Relaxed structures from a DFT study of Sn on Si's site next to a vacancy of O in SiO2 (P3221)

They can include metastable forms, forms that only their symmetry keeps from distorting, and reference structures, such as a clean host or a free molecule. Many lattices were held, and may come from another functional. Learned potentials proposed many of the starting structures, and made any amorphous part.

A supercell with the defect (95 O, 47 Si and 1 Sn atoms, charge +1, net moment 1 μB), relaxed in HSE06:
143
Lattice="-12.2981 4.2602 0 -2.4596 -12.7805 0 7.3788 4.2602 10.8321" pbc="T T T"
Si -8.456 -6.286 0.042
Si -10.989 -2.041 0.02
Sn -13.119 -6.186 0.089
O -7.101 2.475 0.512
O -4.576 -10.32 0.629
O -6.982 -5.986 0.61
O -2.12 -5.999 0.613
O -9.527 -1.769 0.636
O -4.606 -1.764 0.63
O -11.977 2.492 0.623
O -7.06 -2.481 1.15
O -9.523 1.726 1.116
O -4.617 1.785 1.123
O -4.545 -6.71 1.209
O -11.972 -2.532 1.199
O -2.146 -2.461 1.169
O -9.325 -6.82 1.319
O -2.111 -11.097 1.381
Si -6.1 2.018 1.686
Si -3.606 -10.776 1.847
Si -1.145 -6.505 1.796
Si -5.999 -6.437 1.81
Si -8.504 -2.211 1.795
Si -3.606 -2.234 1.808
Si -10.961 2.018 1.777
O -1.657 -7.894 2.437
O -6.605 0.7 2.44
O -6.556 -7.799 2.497
O -9.014 -3.584 2.48
O -4.1 -3.615 2.479
O 0.811 -3.58 2.493
O -1.737 0.657 2.499
O -11.187 -7.985 2.733
Si -10.027 -6.904 2.732
O -6.067 3.241 2.773
O -1.067 -5.368 2.941
O -8.441 -1.087 2.948
O 1.472 -1.055 2.861
O -3.624 -9.592 2.955
O -6.009 -5.318 2.965
O -3.586 -1.115 2.971
O -10.616 -5.501 3.227
Si -7.552 -8.516 3.502
Si -2.636 -8.487 3.577
Si -5.054 -4.2 3.637
Si -0.151 -4.227 3.615
Si -2.667 0.025 3.639
Si -7.519 0.057 3.605
Si -9.84 -4.153 3.724
Si -9.954 4.255 3.682
O -8.733 -7.263 3.937
O -3.527 -7.295 4.184
O 1.433 1.21 4.184
O -10.857 -3.103 4.346
O -5.986 -3.055 4.272
O -1.092 -3.091 4.263
O -8.471 1.18 4.258
O -3.621 1.177 4.259
O -1.737 -9.122 4.759
O -4.176 -4.857 4.821
O 0.773 -4.863 4.776
O -6.565 -0.552 4.752
O -1.731 -0.597 4.8
O -4.354 3.654 4.776
O -8.818 -4.738 4.851
O -9.222 3.603 4.951
Si -8.57 -6.225 5.376
Si -3.612 -6.248 5.402
Si -1.166 -1.972 5.426
Si -6.065 -1.928 5.427
Si -3.725 2.278 5.426
Si 1.229 2.269 5.385
Si 1.307 -6.203 5.477
Si -8.601 2.219 5.485
O -7.081 -6.392 5.88
O -2.175 -6.001 6.079
O -9.554 -1.671 6.142
O -4.615 -1.703 6.095
O 0.298 -1.73 6.061
O -2.284 2.535 6.091
O 2.638 2.524 6.122
O -7.146 2.561 6.081
O 0.168 1.685 6.447
O -7.194 6.007 6.397
O -4.607 -6.874 6.513
O 0.285 -6.731 6.601
O 2.721 -2.617 6.625
O -2.151 -2.474 6.599
O -7.091 -2.413 6.568
O -4.709 1.769 6.584
Si -6.069 -6.677 7.135
Si -1.179 -6.523 7.235
Si -3.619 -2.287 7.223
Si 1.269 -2.269 7.238
Si -6.156 2.018 7.235
Si -1.235 1.958 7.186
Si 3.705 2.001 7.201
Si -8.523 -2.206 7.269
O -1.69 -7.929 7.829
O -4.114 -3.721 7.76
O -9.027 -3.627 7.84
O -6.707 0.63 7.81
O 0.679 -3.623 7.866
O -1.742 0.576 7.859
O 3.257 0.613 7.865
O -4.121 4.78 7.879
O -6.069 -5.442 8.163
O 3.904 3.107 8.342
O -1.117 -5.439 8.431
O 1.388 -1.145 8.391
O -1.06 3.043 8.361
O -6.06 3.109 8.417
O 3.843 -5.415 8.489
O -3.559 -1.239 8.467
Si -5.123 -4.334 8.867
Si 2.354 -8.521 9.005
Si 2.314 0.006 9.032
Si -0.153 4.213 8.987
Si -0.17 -4.296 9.053
Si -2.618 -0.063 9.055
Si -7.575 0.073 9.058
Si -5.082 4.218 9.053
O -6.06 -3.176 9.46
O 3.748 -3.028 9.628
O 1.369 1.159 9.642
O -1.136 5.329 9.602
O 1.394 -7.405 9.655
O -3.55 1.065 9.724
O -5.985 5.392 9.674
O -1.098 -3.187 9.771
O -4.235 -4.968 10.067
O 0.836 -4.896 10.161
O -1.701 -0.69 10.239
O 3.24 -0.559 10.226
O -4.152 3.584 10.202
O 0.79 3.647 10.169
O 5.74 3.636 10.162
O -6.603 -0.322 10.269
Si -1.196 6.469 10.736
Si 1.352 -6.279 10.807
Si 3.786 -1.951 10.828
Si 1.319 2.269 10.813
Si 6.239 2.262 10.828
